Relaxed crystal structures

Ir2SiO6 (P63/mcm), relaxed in r2SCAN:
{"group": "P6_3/mcm", "cell": {"a": 5.061, "c": 10.588}, "sites": [["Ir", "4d", "1/3", "2/3", 0], ["Si", "2b", 0, 0, 0], ["O", "12k", 0.3008, 0, 0.0913]]}

Ir2SiO6 (P42/mnm), relaxed in r2SCAN:
{"group": "P4_2/mnm", "cell": {"a": 4.405, "c": 8.984}, "sites": [["Si", "2a", 0, 0, 0], ["Ir", "4e", 0, 0, 0.3321], ["O", "4f", 0.288, 0.288, 0], ["O", "8j", 0.3129, 0.3129, 0.3456]]}

Ir2SiO6 (Pnma), relaxed in r2SCAN:
{"group": "Pbnm", "cell": {"a": 4.726, "b": 9.329, "c": 8.951}, "sites": [["Ir", "8d", 0.9079, 0.1443, 0.0757], ["Si", "4c", 0.4021, 0.942, 0.25], ["O", "4c", 0.6949, 0.0378, 0.25], ["O", "4c", 0.4352, 0.7643, 0.25], ["O", "8d", 0.2283, 0.9856, 0.0971], ["O", "8d", 0.874, 0.7819, 0.0788]]}

Ir2SiO6 (P-421m), relaxed in r2SCAN:
{"group": "P-42_1m", "cell": {"a": 4.411, "c": 36.003}, "sites": [["Ir", "2c", 0, 0.5, 0.0222], ["Ir", "2c", 0, 0.5, 0.9335], ["Ir", "2c", 0, 0.5, 0.1109], ["Ir", "2c", 0, 0.5, 0.8447], ["Ir", "2c", 0, 0.5, 0.1997], ["Ir", "2c", 0, 0.5, 0.756], ["Ir", "2c", 0, 0.5, 0.2889], ["Ir", "2c", 0, 0.5, 0.6682], ["Si", "2c", 0, 0.5, 0.3727], ["Si", "2c", 0, 0.5, 0.5903], ["Si", "2c", 0, 0.5, 0.4455], ["Si", "2c", 0, 0.5, 0.5179], ["O", "4e", 0.3106, 0.8106, 0.0222], ["O", "4e", 0.3105, 0.8105, 0.9334], ["O", "4e", 0.3105, 0.8105, 0.1109], ["O", "4e", 0.3106, 0.8106, 0.8447], ["O", "4e", 0.3103, 0.8103, 0.1997], ["O", "4e", 0.3111, 0.8111, 0.756], ["O", "4e", 0.3085, 0.8085, 0.2882], ["O", "4e", 0.3164, 0.8164, 0.6655], ["O", "4e", 0.3026, 0.8026, 0.3748], ["O", "4e", 0.3124, 0.8124, 0.5909], ["O", "4e", 0.3138, 0.8138, 0.4459], ["O", "4e", 0.3139, 0.8139, 0.5182]]}

Ir2SiO6 (P21), relaxed in r2SCAN:
{"group": "P2_1", "cell": {"a": 4.499, "b": 4.526, "c": 38.852, "beta": 90.91}, "sites": [["Ir", "2a", 0.7528, 0.5, 0.0203], ["Ir", "2a", 0.2583, 0, 0.0608], ["Ir", "2a", 0.7639, 0.5001, 0.1014], ["Ir", "2a", 0.2695, 0.0002, 0.1419], ["Ir", "2a", 0.7751, 0.5006, 0.1824], ["Ir", "2a", 0.282, 0.0017, 0.2232], ["Ir", "2a", 0.7845, 0.5049, 0.2633], ["Ir", "2a", 0.2935, 0.0109, 0.3043], ["Si", "2a", 0.8396, 0.5077, 0.3364], ["Si", "2a", 0.3364, 0.6802, 0.3801], ["Si", "2a", 0.5015, 0.1901, 0.4264], ["Si", "2a", 1.0253, 0.2437, 0.4753], ["O", "2a", 0.4454, 0.8084, 0.0203], ["O", "2a", 0.0602, 0.1916, 0.0203], ["O", "2a", 0.5658, 0.3084, 0.0608], ["O", "2a", 0.9509, 0.6916, 0.0608], ["O", "2a", 0.4565, 0.8085, 0.1014], ["O", "2a", 0.0714, 0.1917, 0.1014], ["O", "2a", 0.5769, 0.3087, 0.1419], ["O", "2a", 0.9618, 0.6919, 0.1419], ["O", "2a", 0.4671, 0.8086, 0.1825], ["O", "2a", 0.0827, 0.1922, 0.1825], ["O", "2a", 0.5884, 0.3094, 0.2229], ["O", "2a", -0.0275, 0.6938, 0.2228], ["O", "2a", 0.4833, 0.8138, 0.264], ["O", "2a", 0.0984, 0.2014, 0.2637], ["O", "2a", 0.6059, 0.3219, 0.3055], ["O", "2a", -0.0198, 0.7038, 0.3034], ["O", "2a", 0.513, 0.7576, 0.3439], ["O", "2a", 0.0704, 0.2148, 0.3397], ["O", "2a", -0.0115, 0.6579, 0.3716], ["O", "2a", 0.3589, -0.1128, 0.4134], ["O", "2a", 0.5174, 0.3829, 0.3914], ["O", "2a", 0.8079, 0.1118, 0.4459], ["O", "2a", 0.3066, 0.364, 0.4545], ["O", "2a", 0.8651, 0.4963, 0.4974]]}

Ir2SiO6 (P21), relaxed in r2SCAN:
{"group": "P2_1", "cell": {"a": 6.319, "b": 4.662, "c": 26.587, "beta": 89.8}, "sites": [["Ir", "2a", 0.1204, 0, 0.2852], ["Ir", "2a", 0.6223, -0.0028, 0.2845], ["Ir", "2a", 0.3721, 0.4908, 0.204], ["Ir", "2a", 0.872, 0.4905, 0.204], ["Ir", "2a", 0.1231, -0.0077, 0.1225], ["Ir", "2a", 0.6234, -0.0079, 0.1225], ["Ir", "2a", 0.3744, 0.4919, 0.0408], ["Ir", "2a", 0.8744, 0.4921, 0.0408], ["Si", "2a", 0.8709, 0.4779, 0.3442], ["Si", "2a", 0.3787, 0.8605, 0.3937], ["Si", "2a", 0.6232, 0.3638, 0.43], ["Si", "2a", 0.125, 0.9969, 0.4821], ["O", "2a", 0.1249, 0.3073, 0.0083], ["O", "2a", 0.6249, 0.3073, 0.0083], ["O", "2a", 0.1239, 0.6767, 0.0735], ["O", "2a", 0.6239, 0.6767, 0.0734], ["O", "2a", 0.3737, 0.1755, 0.0898], ["O", "2a", 0.8737, 0.1756, 0.0897], ["O", "2a", 0.3727, 0.8088, 0.1554], ["O", "2a", 0.8728, 0.8102, 0.1555], ["O", "2a", 0.1226, 0.3112, 0.1706], ["O", "2a", 0.6225, 0.3104, 0.1706], ["O", "2a", 0.1255, 0.6708, 0.2383], ["O", "2a", 0.6177, 0.6688, 0.238], ["O", "2a", 0.3713, 0.1745, 0.2522], ["O", "2a", 0.8722, 0.1449, 0.2469], ["O", "2a", 0.0928, 0.3309, 0.3299], ["O", "2a", 0.6514, 0.3378, 0.325], ["O", "2a", 0.8722, 0.8108, 0.3203], ["O", "2a", 0.3683, 0.8744, 0.3308], ["O", "2a", 0.838, 0.4917, 0.4045], ["O", "2a", 0.4158, 0.5355, 0.4118], ["O", "2a", 0.5831, 1.035, 0.4135], ["O", "2a", 0.1652, 0.9704, 0.4217], ["O", "2a", 0.0811, 0.3239, 0.4987], ["O", "2a", 0.6622, 0.386, 0.4899]]}

Ir2SiO6 (P4222), relaxed in r2SCAN:
{"group": "P4_222", "cell": {"a": 6.274, "c": 10.094}, "sites": [["Ir", "2a", 0, 0, 0], ["Ir", "2d", 0, 0.5, 0.5], ["Ir", "4m", 0.2487, 0.5, 0], ["Si", "4n", 0.236, 0.236, 0.25], ["O", "4l", 0.3067, 0, 0.5], ["O", "4k", 0.3101, 0.5, 0.5], ["O", "8p", 0.2392, 0.0304, 0.1372], ["O", "8p", 0.2232, 0.4732, 0.1899]]}

GeIr2O6 (P4222), no spin, relaxed in r2SCAN:
{"group": "P4_222", "cell": {"a": 6.284, "c": 10.444}, "sites": [["Ir", "2a", 0, 0, 0], ["Ir", "2d", 0, 0.5, 0.5], ["Ir", "4m", 0.2487, 0.5, 0], ["Ge", "4n", 0.2356, 0.2356, 0.25], ["O", "4l", 0.3065, 0, 0.5], ["O", "4k", 0.3101, 0.5, 0.5], ["O", "8p", 0.2422, 0.0165, 0.1301], ["O", "8p", 0.2244, 0.4894, 0.185]]}

GeIr2O6 (Pnma), no spin, relaxed in r2SCAN:
{"group": "Pbnm", "cell": {"a": 4.334, "b": 10.081, "c": 8.63}, "sites": [["Ir", "8d", 0.9913, 0.138, 0.0766], ["Ge", "4c", 0.4818, 0.9085, 0.25], ["O", "4c", 0.7262, 0.0611, 0.25], ["O", "4c", 0.3012, 0.7361, 0.25], ["O", "8d", 0.2267, 0.9675, 0.0902], ["O", "8d", 0.7274, 0.8042, 0.0808]]}

Ir2SiO6 (Pnma), no spin, relaxed in r2SCAN:
{"group": "Pbnm", "cell": {"a": 4.3, "b": 10.18, "c": 7.873}, "sites": [["Ir", "8d", 0.9945, 0.1338, 0.0885], ["Si", "4c", 0.482, 0.9009, 0.25], ["O", "4c", 0.6758, 0.0526, 0.25], ["O", "4c", 0.2675, 0.7459, 0.25], ["O", "8d", 0.2246, 0.9612, 0.0918], ["O", "8d", 0.7059, 0.813, 0.0868]]}

Ir2SiO6 (P21), relaxed in r2SCAN:
{"group": "P2_1", "cell": {"a": 4.426, "b": 4.426, "c": 35.924, "beta": 90}, "sites": [["Ir", "2a", 0.75, 0.5, 0.0222], ["Ir", "2a", 0.75, 0.5, 0.9335], ["Ir", "2a", 0.7501, 0.5, 0.1109], ["Ir", "2a", 0.7499, 0.5, 0.8447], ["Ir", "2a", 0.7501, 0.5, 0.1997], ["Ir", "2a", 0.7498, 0.5001, 0.756], ["Ir", "2a", 0.7501, 0.5002, 0.2889], ["Ir", "2a", 0.7493, 0.5004, 0.6682], ["Si", "2a", 0.7455, 0.4976, 0.3727], ["Si", "2a", 0.7649, 0.5177, 0.5902], ["Si", "2a", 0.7703, 0.5204, 0.4455], ["Si", "2a", 0.7277, 0.4776, 0.5179], ["O", "2a", 0.0601, 0.8101, 0.0222], ["O", "2a", 0.4399, 0.1899, 0.0222], ["O", "2a", 0.0601, 0.8101, 0.9334], ["O", "2a", 0.4398, 0.1899, 0.9334], ["O", "2a", 0.0601, 0.8101, 0.1109], ["O", "2a", 0.44, 0.19, 0.1109], ["O", "2a", 0.0601, 0.8101, 0.8447], ["O", "2a", 0.4397, 0.1899, 0.8447], ["O", "2a", 0.0601, 0.81, 0.1997], ["O", "2a", 0.4401, 0.19, 0.1997], ["O", "2a", 0.0604, 0.8105, 0.756], ["O", "2a", 0.4393, 0.1895, 0.756], ["O", "2a", 0.0585, 0.8082, 0.2883], ["O", "2a", 0.4419, 0.1919, 0.2883], ["O", "2a", 0.0663, 0.8167, 0.6654], ["O", "2a", 0.4339, 0.1843, 0.6655], ["O", "2a", 0.0549, 0.8051, 0.375], ["O", "2a", 0.4479, 0.1986, 0.3749], ["O", "2a", 0.0583, 0.8107, 0.5909], ["O", "2a", 0.4301, 0.1825, 0.5907], ["O", "2a", 0.0604, 0.8104, 0.4459], ["O", "2a", 0.4284, 0.1787, 0.4461], ["O", "2a", 0.073, 0.8229, 0.5182], ["O", "2a", 0.4403, 0.19, 0.5182]]}
